Relaxed crystal structures

YB (Cmcm), relaxed in r2SCAN+rVV10:
{"group": "Cmcm", "cell": {"a": 3.553, "b": 12.916, "c": 3.187}, "sites": [["Y", "4c", 0, 0.1254, 0.25], ["B", "4c", 0, 0.477, 0.25]]}

ScB (R-3m), relaxed in r2SCAN+rVV10:
{"group": "R-3m", "cell": {"a": 3.168, "c": 18.919}, "sites": [["Sc", "6c", 0, 0, 0.0911], ["B", "6c", 0, 0, 0.332]]}

LaB (Cmcm), relaxed in r2SCAN+rVV10:
{"group": "Cmcm", "cell": {"a": 3.757, "b": 14.753, "c": 3.197}, "sites": [["La", "4c", 0, 0.1207, 0.25], ["B", "4c", 0, 0.4824, 0.25]]}

ScB (Cmcm), relaxed in r2SCAN+rVV10:
{"group": "Cmcm", "cell": {"a": 3.559, "b": 9.385, "c": 3.195}, "sites": [["Sc", "4c", 0, 0.137, 0.25], ["B", "4c", 0, 0.4524, 0.25]]}

ScGa (Pm-3m), relaxed in r2SCAN+rVV10:
{"group": "Pm-3m", "cell": {"a": 3.328}, "sites": [["Sc", "1a", 0, 0, 0], ["Ga", "1b", 0.5, 0.5, 0.5]]}

YB (P6/mmm), relaxed in r2SCAN+rVV10:
{"group": "P6/mmm", "cell": {"a": 3.331, "c": 7.164}, "sites": [["Y", "2e", 0, 0, 0.2584], ["B", "2c", "1/3", "2/3", 0]]}

LuB (P6/mmm), relaxed in r2SCAN+rVV10:
{"group": "P6/mmm", "cell": {"a": 3.246, "c": 6.83}, "sites": [["Lu", "2e", 0, 0, 0.2637], ["B", "2c", "1/3", "2/3", 0]]}

YB (R-3m), relaxed in r2SCAN+rVV10:
{"group": "R-3m", "cell": {"a": 3.339, "c": 41.765}, "sites": [["Y", "3a", 0, 0, 0], ["Y", "6c", 0, 0, 0.0907], ["Y", "3b", 0, 0, 0.5], ["B", "6c", 0, 0, 0.3797], ["B", "6c", 0, 0, 0.2872]]}

YB (P63/mmc), relaxed in r2SCAN+rVV10:
{"group": "P6_3/mmc", "cell": {"a": 3.34, "c": 14.156}, "sites": [["Y", "4f", "1/3", "2/3", 0.118], ["B", "2b", 0, 0, 0.25], ["B", "2d", "1/3", "2/3", 0.75]]}

YB (P63/mmc), relaxed in LDA:
{"group": "P6_3/mmc", "cell": {"a": 3.254, "c": 14.097}, "sites": [["Y", "4f", "1/3", "2/3", 0.1195], ["B", "2b", 0, 0, 0.25], ["B", "2d", "1/3", "2/3", 0.75]]}

YbB (Cmcm), relaxed in r2SCAN+D4:
{"group": "Cmcm", "cell": {"a": 3.499, "b": 12.884, "c": 3.141}, "sites": [["Yb", "4c", 0, 0.1299, 0.25], ["B", "4c", 0, 0.4809, 0.25]]}

LaB (R-3m), relaxed in r2SCAN+rVV10:
{"group": "R-3m", "cell": {"a": 3.35, "c": 24.598}, "sites": [["La", "6c", 0, 0, 0.0812], ["B", "6c", 0, 0, 0.3334]]}

LuB (R-3m), relaxed in r2SCAN+rVV10:
{"group": "R-3m", "cell": {"a": 3.262, "c": 19.971}, "sites": [["Lu", "6c", 0, 0, 0.0911], ["B", "6c", 0, 0, 0.3323]]}

CeB (Cmcm), relaxed in r2SCAN+rVV10:
{"group": "Cmcm", "cell": {"a": 3.635, "b": 13.967, "c": 3.109}, "sites": [["Ce", "4c", 0, 0.1228, 0.25], ["B", "4c", 0, 0.4785, 0.25]]}
